Zr4CoAg (P4/mmm)

Zr4CoAg was modelled from Ti4CoAg (P4/mmm; itself a constructed crystal) by replacing Ti by Zr.

How was it computed?
Structure relaxed by r2SCAN in a DFT program. Relaxed separately: the hybrid HSE06 and PBEsol.

Computing times, on virtual CPUs of a shared AMD EPYC server
Method | k-points | One run
r2SCAN | 14×14×4 | 1.7 min on 1 CPU
PBEsol | 14×14×4 | 71 s on 1 CPU
r2SCAN+rVV10 | 14×14×4 | 75 s on 1 CPU
HSE06 | 11×11×3 | 39 s on 8 CPUs
PBEsol+DMFT (w2dynamics) | 12×12×4 | not given
One run is the wall time to compute the 6-atom cell from scratch, at fixed geometry with those k-points, plus any analysis of its bands, orbitals and charges, which differs between methods. DMFT's k-points and times are for primitive cells, which can have fewer atoms, and one run covers its bands and all the iterations of its loop.

r2SCAN tends to overstate a metal's moments. HSE06 tends to make a metal's bands too wide and its moments too large, so a GGA is often nearer to measurement. The density of states is a broadened average over interpolated bands, and can be 20% or more from the value at the Fermi level itself. Bulk Zr4CoAg was computed with parallel spins. At its relaxed geometry under PBEsol, one antiparallel start ends within 15 meV per magnetic atom, so the true order is left open. That test may not hold for r2SCAN, which finds much larger moments.

Where are the atoms?
data_Zr4CoAg
_symmetry_space_group_name_H-M 'P4/mmm'
_symmetry_Int_Tables_number 123
_cell_length_a 3.225
_cell_length_b 3.225
_cell_length_c 11.524
_cell_angle_alpha 90
_cell_angle_beta 90
_cell_angle_gamma 90
loop_
_atom_site_label
_atom_site_fract_x
_atom_site_fract_y
_atom_site_fract_z
Zr1 0 0 0.3267
Zr2 0.5 0.5 0.1408
Co1 0 0 0
Ag1 0.5 0.5 0.5

What is known of its stability?
At 0 K, r2SCAN finds no imaginary vibration at the zone centre, though the machine-learned potential SevenNet-l3i5 finds it unstable against strain.

What does the calculation predict?
Property | r2SCAN | HSE06 | PBEsol
Formation energy (eV/atom) | −0.165 | −0.225 | −0.168
Spin moment per atom (μB) | 0.19 | 0.20 | 0.09
Volume per atom (Å³) | 19.98 | 20.20 | 19.08
Bulk modulus (GPa) | n/a | n/a | 121
Density of states at E_F (states/eV per atom) | 0.54 | 0.41 | 0.69

It has no band gap in r2SCAN, and the states at the Fermi level are mainly Zr d. It has none in HSE06 either. Dynamical mean-field theory (PBEsol+DMFT in w2dynamics; U = 7.3 eV and J = 0.88 eV on Co d) describes the paramagnet at 600 K. Such results depend on U and J. The paramagnet is a metal whose quasiparticles are damped, so its mass enhancement is rough. It has a mass enhancement of 1.6 and no large unscreened d moment.